Relaxed structures from a DFT study of NO on Se's site in free-standing monolayer 2H-MoSe2

They can include metastable forms and reference structures, such as a clean host or a free molecule. Learned potentials proposed many of the starting structures, and made any amorphous part.

A slab (Mo36NOSe71, net moment 1 μB), relaxed in HSE06:
109
Lattice="19.6876 0 0 -9.8438 17.05 0 0 0 19" pbc="T T F"
Se 0.011 1.888 7.603
Se 3.328 1.886 7.689
Se 6.581 1.893 7.748
Se 1.626 4.75 7.74
Se -6.552 13.246 7.748
Se -8.173 16.067 7.689
Se -4.89 16.084 7.729
Se 8.183 16.108 7.74
Se 9.845 1.894 7.775
Se 13.113 1.891 7.779
Se 4.918 4.745 7.76
Se 8.197 4.742 7.773
Se 11.471 4.741 7.784
Se 14.747 4.747 7.795
Se -3.284 7.59 7.779
Se -0.01 7.558 7.795
Se 3.272 7.574 7.788
Se 6.553 7.585 7.782
Se 9.832 7.585 7.782
Se 13.114 7.586 7.784
Se -4.921 10.418 7.775
Se -1.633 10.409 7.789
Se 1.644 10.411 7.792
Se 4.92 10.421 7.793
Se 8.192 10.425 7.782
Se 11.476 10.422 7.773
Se -3.264 13.248 7.764
Se 0.014 13.253 7.782
Se 3.29 13.262 7.792
Se 6.561 13.27 7.788
Se 9.834 13.26 7.76
Se -1.621 16.094 7.764
Se 1.654 16.101 7.789
Se 4.934 16.121 7.795
Se 16.461 1.957 7.884
Se -1.668 4.657 7.884
Mo 0.047 0.016 9.305
Mo 1.65 2.793 9.305
Mo -6.55 17.043 9.35
Mo 9.845 -0.001 9.426
Mo 13.129 0.009 9.443
Mo 16.425 0.007 9.447
Mo 4.924 2.83 9.385
Mo 8.197 2.841 9.417
Mo 11.473 2.842 9.433
Mo 0.003 5.664 9.447
Mo 3.265 5.657 9.417
Mo 6.553 5.682 9.422
Mo 9.829 5.688 9.43
Mo 13.104 5.696 9.438
Mo -4.928 8.535 9.433
Mo -1.646 8.517 9.443
Mo 1.634 8.514 9.441
Mo 4.914 8.52 9.438
Mo 8.194 8.53 9.433
Mo 11.473 8.535 9.43
Mo -6.565 11.372 9.417
Mo -3.28 11.366 9.426
Mo 0.004 11.363 9.438
Mo 3.282 11.366 9.442
Mo 6.563 11.376 9.438
Mo 9.84 11.376 9.422
Mo -8.193 14.212 9.385
Mo -4.915 14.204 9.397
Mo -1.635 14.205 9.421
Mo 1.646 14.206 9.438
Mo 4.927 14.22 9.441
Mo 8.218 14.236 9.417
Mo -3.274 17.046 9.397
Mo 14.696 2.862 9.454
Mo 16.354 5.733 9.454
Mo -1.427 2.719 9.561
N 0.176 1.793 10.328
Se 3.252 1.874 11.006
Se 1.623 4.633 11.046
Se -8.201 16.138 11.006
Se -4.932 16.108 11.031
Se 8.284 16.169 11.046
Se 6.547 1.886 11.052
Se 9.827 1.894 11.076
Se 13.09 1.891 11.108
Se 16.369 1.916 11.077
Se 4.91 4.71 11.057
Se 8.187 4.732 11.074
Se 11.462 4.741 11.083
Se -1.679 4.758 11.077
Se 14.732 4.756 11.104
Se 3.272 7.546 11.08
Se -3.296 7.61 11.108
Se -0.001 7.56 11.094
Se 6.555 7.571 11.082
Se 9.833 7.584 11.081
Se 13.109 7.595 11.083
Se -4.93 10.434 11.076
Se -1.642 10.421 11.084
Se 1.641 10.412 11.09
Se 4.924 10.418 11.089
Se 8.205 10.429 11.082
Se 11.48 10.435 11.074
Se -6.563 13.278 11.052
Se -3.285 13.267 11.065
Se -0.001 13.262 11.082
Se 3.288 13.264 11.09
Se 6.585 13.285 11.08
Se 9.86 13.285 11.057
Se -1.648 16.103 11.065
Se 1.638 16.103 11.084
Se 4.937 16.113 11.094
O -0.48 2.172 11.397

A slab (Mo36NOSe71, charge +1), relaxed in rev-vdW-DF2:
109
Lattice="19.8217 0 0 -9.9108 17.1661 0 0 0 19" pbc="T T F"
Se -0.013 1.915 7.595
Se 3.329 1.909 7.691
Se 6.618 1.911 7.745
Se 1.649 4.789 7.729
Se -6.606 13.34 7.745
Se -8.249 16.19 7.691
Se -4.939 16.203 7.727
Se 8.24 16.205 7.729
Se 9.913 1.91 7.767
Se 13.21 1.903 7.779
Se 16.549 1.924 7.842
Se -1.649 4.733 7.843
Se 4.959 4.78 7.751
Se 8.262 4.774 7.764
Se 11.565 4.772 7.775
Se 14.875 4.764 7.784
Se -3.301 7.635 7.779
Se 0.003 7.638 7.771
Se 3.307 7.63 7.773
Se 6.608 7.633 7.77
Se 9.909 7.63 7.771
Se 13.213 7.625 7.775
Se -4.956 10.487 7.767
Se -1.647 10.488 7.773
Se 1.659 10.489 7.774
Se 4.959 10.488 7.777
Se 8.256 10.488 7.77
Se 11.559 10.485 7.764
Se -3.297 13.344 7.757
Se 0.007 13.347 7.769
Se 3.308 13.346 7.774
Se 6.609 13.348 7.772
Se 9.902 13.343 7.751
Se -1.642 16.21 7.757
Se 1.656 16.209 7.773
Se 4.95 16.205 7.77
Mo 0.02 0.031 9.333
Mo 1.636 2.829 9.333
Mo 3.298 0.003 9.373
Mo 6.604 0.002 9.416
Mo 9.91 0.001 9.439
Mo 4.949 2.86 9.404
Mo 8.255 2.863 9.433
Mo 11.558 2.864 9.447
Mo 0.019 5.729 9.444
Mo 3.295 5.702 9.43
Mo 6.606 5.721 9.436
Mo 9.909 5.723 9.444
Mo 1.657 8.58 9.447
Mo 4.957 8.578 9.448
Mo 8.259 8.583 9.446
Mo 11.561 8.584 9.444
Mo 14.862 8.585 9.447
Mo -3.305 11.444 9.439
Mo 0.004 11.443 9.446
Mo 3.309 11.441 9.45
Mo 6.613 11.445 9.448
Mo 9.911 11.446 9.436
Mo 13.21 11.447 9.433
Mo -8.262 14.312 9.404
Mo -4.959 14.307 9.416
Mo -1.651 14.305 9.434
Mo 1.655 14.302 9.446
Mo 4.96 14.302 9.447
Mo 8.271 14.322 9.429
Mo 6.61 17.146 9.444
Mo -1.523 2.786 9.534
Mo 14.843 2.859 9.464
Mo -3.313 5.743 9.465
Mo 13.218 5.72 9.454
Mo -1.647 8.583 9.451
Mo 3.306 17.162 9.451
N 0.149 1.822 10.364
Se 3.261 1.901 11.048
Se -8.276 16.253 11.049
Se 6.588 1.905 11.092
Se 9.898 1.908 11.113
Se 13.188 1.897 11.13
Se 16.48 1.878 11.099
Se 1.638 4.688 11.085
Se -1.644 4.816 11.098
Se 4.95 4.751 11.098
Se 8.252 4.765 11.112
Se 11.556 4.77 11.122
Se 14.863 4.77 11.142
Se 0.013 7.634 11.126
Se 3.304 7.606 11.114
Se 6.608 7.622 11.118
Se 9.909 7.63 11.12
Se 13.209 7.634 11.122
Se -3.308 7.657 11.131
Se -4.962 10.501 11.113
Se -1.652 10.498 11.118
Se 1.656 10.489 11.121
Se 4.961 10.487 11.122
Se 8.265 10.493 11.118
Se 11.562 10.498 11.112
Se 3.307 13.348 11.121
Se -6.616 13.369 11.092
Se -3.313 13.361 11.102
Se -0.004 13.354 11.115
Se 6.628 13.363 11.113
Se 9.923 13.365 11.097
Se -4.977 16.225 11.074
Se -1.664 16.216 11.102
Se 1.645 16.209 11.118
Se 4.959 16.198 11.125
Se 8.321 16.264 11.085
O -0.548 2.223 11.405

A slab (Mo36NOSe71, net moment 1 μB), relaxed in rev-vdW-DF2:
109
Lattice="19.8217 0 0 -9.9108 17.1661 0 0 0 19" pbc="T T F"
Se -0.008 1.912 7.423
Se 1.654 4.782 7.541
Se 8.249 16.204 7.541
Se 3.311 1.907 7.554
Se 6.608 1.909 7.604
Se 9.911 1.909 7.617
Se 13.214 1.91 7.607
Se 16.515 1.917 7.561
Se -1.661 4.765 7.563
Se 4.958 4.77 7.591
Se 8.261 4.768 7.615
Se 11.563 4.769 7.619
Se 14.866 4.768 7.603
Se -3.307 7.628 7.608
Se -0.003 7.637 7.59
Se 3.305 7.629 7.602
Se 6.609 7.63 7.613
Se 9.912 7.629 7.62
Se 13.214 7.629 7.619
Se -4.957 10.489 7.618
Se -1.655 10.492 7.613
Se 1.651 10.492 7.609
Se 4.956 10.49 7.613
Se 8.259 10.488 7.613
Se 11.563 10.489 7.616
Se -6.608 13.35 7.605
Se 6.608 13.35 7.602
Se 9.911 13.348 7.592
Se -3.305 13.35 7.613
Se -0.002 13.352 7.614
Se 3.302 13.35 7.609
Se -8.256 16.207 7.556
Se -4.95 16.209 7.591
Se -1.652 16.213 7.613
Se 1.649 16.214 7.612
Se 4.947 16.211 7.59
Mo 3.29 0.008 9.239
Mo 16.539 0.006 9.233
Mo -0.018 0.067 9.17
Mo -1.592 2.824 9.192
Mo 1.587 2.842 9.169
Mo 0.005 5.701 9.234
Mo 6.597 0.002 9.276
Mo 9.91 0.001 9.287
Mo 13.222 0.003 9.276
Mo 4.934 2.862 9.257
Mo 8.253 2.861 9.286
Mo 11.568 2.861 9.288
Mo 14.886 2.856 9.266
Mo -3.29 5.707 9.266
Mo 3.289 5.701 9.255
Mo 6.6 5.719 9.28
Mo 9.911 5.721 9.292
Mo 13.221 5.718 9.287
Mo -4.953 8.578 9.289
Mo -1.651 8.575 9.276
Mo 1.649 8.576 9.272
Mo 4.952 8.578 9.282
Mo 8.258 8.583 9.289
Mo 11.563 8.583 9.292
Mo -6.61 11.45 9.286
Mo -3.306 11.444 9.287
Mo 0 11.442 9.284
Mo 3.304 11.444 9.283
Mo 6.61 11.449 9.282
Mo 9.91 11.451 9.281
Mo -8.271 14.323 9.257
Mo -4.963 14.312 9.277
Mo -1.654 14.307 9.286
Mo 1.653 14.306 9.284
Mo 4.96 14.311 9.272
Mo 8.27 14.328 9.256
N 0.075 1.868 10.315
Se 3.222 1.919 10.896
Se 6.578 1.912 10.945
Se 13.237 1.907 10.95
Se 16.592 1.905 10.903
Se -1.614 4.704 10.902
Se 1.617 4.695 10.902
Se 4.933 4.757 10.939
Se 14.888 4.755 10.948
Se 0.002 7.594 10.932
Se 3.291 7.603 10.94
Se -6.626 13.375 10.946
Se 6.623 13.375 10.94
Se 9.909 13.376 10.94
Se -4.985 16.229 10.938
Se 4.986 16.228 10.931
Se -8.31 16.278 10.896
Se 8.304 16.279 10.903
Se 9.909 1.908 10.959
Se 8.25 4.767 10.959
Se 11.568 4.766 10.962
Se -3.292 7.609 10.95
Se 6.6 7.625 10.957
Se 9.909 7.63 10.964
Se 13.219 7.625 10.962
Se -4.957 10.491 10.959
Se -1.651 10.481 10.954
Se 1.652 10.48 10.951
Se 4.956 10.49 10.954
Se 8.259 10.498 10.957
Se 11.559 10.499 10.959
Se -3.313 13.357 10.955
Se 0 13.351 10.956
Se 3.312 13.356 10.951
Se -1.662 16.217 10.955
Se 1.66 16.216 10.954
O -0.016 1.919 11.577

A slab (Mo36NOSe71, charge -1), relaxed in rev-vdW-DF2:
109
Lattice="19.8217 0 0 -9.9108 17.1661 0 0 0 19" pbc="T T F"
Se 0.001 1.907 7.397
Se 3.318 1.902 7.552
Se 6.61 1.905 7.619
Se 9.911 1.906 7.635
Se 13.213 1.905 7.618
Se 16.506 1.902 7.551
Se -1.654 4.783 7.551
Se 1.654 4.782 7.552
Se 4.953 4.767 7.608
Se 8.259 4.767 7.633
Se 11.563 4.767 7.633
Se 14.868 4.767 7.607
Se -3.302 7.633 7.618
Se 0 7.642 7.602
Se 3.303 7.632 7.619
Se 6.606 7.63 7.634
Se 9.911 7.629 7.639
Se 13.216 7.63 7.633
Se -4.954 10.491 7.635
Se -1.652 10.495 7.63
Se 1.652 10.494 7.63
Se 4.955 10.491 7.635
Se 8.258 10.491 7.633
Se 11.564 10.492 7.633
Se -3.3 13.349 7.631
Se 3.3 13.349 7.63
Se -6.604 13.351 7.618
Se 0 13.351 7.635
Se 6.604 13.351 7.618
Se 9.911 13.354 7.608
Se -8.248 16.204 7.552
Se -4.944 16.206 7.602
Se -1.648 16.21 7.63
Se 1.648 16.21 7.63
Se 4.945 16.206 7.602
Se 8.248 16.203 7.551
Mo 3.291 0.008 9.239
Mo 16.532 0.008 9.239
Mo 0 0.082 9.157
Mo -1.58 2.82 9.157
Mo 1.581 2.819 9.158
Mo 0 5.707 9.239
Mo 6.601 0 9.29
Mo 9.911 -0.001 9.305
Mo 13.221 0 9.289
Mo 4.93 2.852 9.266
Mo 8.252 2.858 9.302
Mo 11.571 2.858 9.301
Mo 14.892 2.853 9.265
Mo -3.284 5.704 9.265
Mo 3.283 5.704 9.266
Mo 6.598 5.717 9.297
Mo 9.911 5.719 9.307
Mo 13.224 5.717 9.296
Mo -4.949 8.578 9.302
Mo -1.648 8.578 9.29
Mo 1.649 8.578 9.29
Mo 4.949 8.578 9.302
Mo 8.257 8.584 9.308
Mo 11.565 8.584 9.307
Mo -3.302 11.445 9.305
Mo 0 11.443 9.305
Mo 3.303 11.445 9.305
Mo -6.608 11.452 9.302
Mo 6.609 11.452 9.302
Mo 9.911 11.455 9.297
Mo -8.264 14.331 9.266
Mo -4.958 14.311 9.29
Mo -1.652 14.306 9.305
Mo 1.653 14.306 9.305
Mo 4.959 14.311 9.29
Mo 8.265 14.332 9.266
N 0 1.907 10.331
Se 3.201 1.916 10.898
Se 16.621 1.916 10.896
Se -1.608 4.676 10.897
Se 1.607 4.675 10.897
Se 4.923 4.75 10.948
Se 14.899 4.75 10.947
Se 0 7.589 10.945
Se 9.911 13.389 10.948
Se -4.99 16.233 10.945
Se 4.991 16.233 10.944
Se -8.318 16.297 10.897
Se 8.318 16.297 10.897
Se 6.572 1.908 10.959
Se 9.912 1.908 10.974
Se 13.251 1.908 10.958
Se 8.248 4.764 10.974
Se 11.574 4.764 10.973
Se -3.286 7.598 10.958
Se 3.287 7.598 10.959
Se 6.598 7.622 10.974
Se 9.911 7.629 10.978
Se 13.224 7.622 10.973
Se -4.955 10.49 10.974
Se -1.65 10.479 10.972
Se 1.651 10.479 10.972
Se 4.956 10.49 10.974
Se 8.261 10.502 10.974
Se 11.561 10.502 10.973
Se -6.625 13.382 10.959
Se -3.313 13.358 10.972
Se 0 13.351 10.977
Se 3.313 13.358 10.972
Se 6.626 13.382 10.958
Se -1.662 16.217 10.972
Se 1.663 16.217 10.972
O -0.003 1.907 11.603
